Relaxed structures from a DFT study of the gas-phase ligand exchange MoHCp(CO)3 + AlH3 → MoH2(CO)3 + AlH2Cp

They can include metastable forms and fragments. Learned potentials proposed many of the starting structures.

A free molecule (8 C, 6 H, 1 Mo and 3 O atoms, singlet), relaxed in ωB97X-D3(BJ):
18
pbc="F F F"
Mo -0.012 -0.185 -0.571
C 0.335 -0.547 1.689
H 0.55 -1.535 2.093
C 1.3 0.415 1.273
H 2.382 0.284 1.282
C 0.607 1.586 0.859
H 1.064 2.502 0.487
C -0.789 1.354 1.014
H -1.582 2.066 0.79
C -0.963 0.037 1.527
H -1.913 -0.427 1.788
C 1.498 -0.961 -1.59
O 2.402 -1.378 -2.16
C -1.346 0.322 -1.944
O -2.117 0.661 -2.723
C -0.784 -1.989 -0.912
O -1.228 -3.028 -1.106
H 0.596 0.823 -1.798

A free molecule (3 C, 2 H, 1 Mo and 3 O atoms, singlet), relaxed in ωB97X-D3(BJ):
9
pbc="F F F"
Mo -0.097 0.79 -0.038
C 1.932 0.96 -0.02
O 3.076 0.964 -0.006
C 0.154 -1.119 0.054
O 0.303 -2.256 0.11
C -2.106 0.464 -0.049
O -3.218 0.192 -0.05
H -0.003 -0.066 -1.477
H -0.041 0.071 1.476

The reactants' complex (1 Al, 8 C, 9 H, 1 Mo and 3 O atoms, singlet), relaxed in ωB97X-D3(BJ):
22
pbc="F F F"
Mo -0.504 -0.276 -0.32
C 0.488 -0.312 1.792
H 1.366 -0.921 2
C 0.512 1.039 1.346
H 1.405 1.633 1.156
C -0.829 1.48 1.174
H -1.135 2.475 0.851
C -1.694 0.399 1.515
H -2.783 0.429 1.524
C -0.874 -0.713 1.902
H -1.23 -1.681 2.254
C 0.548 -1.852 -1
O 1.143 -2.761 -1.345
C -1.297 0.731 -1.853
O -1.75 1.346 -2.702
C -1.97 -1.525 -0.851
O -2.818 -2.235 -1.143
H 0.662 0.382 -1.421
Al 2.508 0.557 -1.217
H 2.75 -0.023 -2.681
H 3.019 -0.316 0.02
H 2.482 2.141 -1.001

An intermediate (1 Al, 8 C, 9 H, 1 Mo and 3 O atoms, singlet), relaxed in ωB97X-D3(BJ):
22
pbc="F F F"
Mo 0.68 -1.032 -0.366
C -0.443 2.368 -0.108
H 0.181 3.203 -0.43
C -1.001 2.204 1.143
H -0.911 2.899 1.982
C -1.675 0.92 1.203
H -2.547 0.728 1.839
C -1.56 0.357 -0.149
H -2.141 -0.49 -0.518
C -0.798 1.24 -0.925
H -0.623 1.152 -1.997
C 1.8 -0.093 -1.753
O 2.465 0.426 -2.526
C 2.394 -1.891 0.031
O 3.4 -2.39 0.27
C -0.094 -1.991 -1.954
O -0.543 -2.538 -2.853
H 0.834 -2.697 -0.382
Al -0.205 -0.292 1.93
H -0.316 -1.773 1.06
H 1.172 0.152 1.013
H -0.068 -0.462 3.492
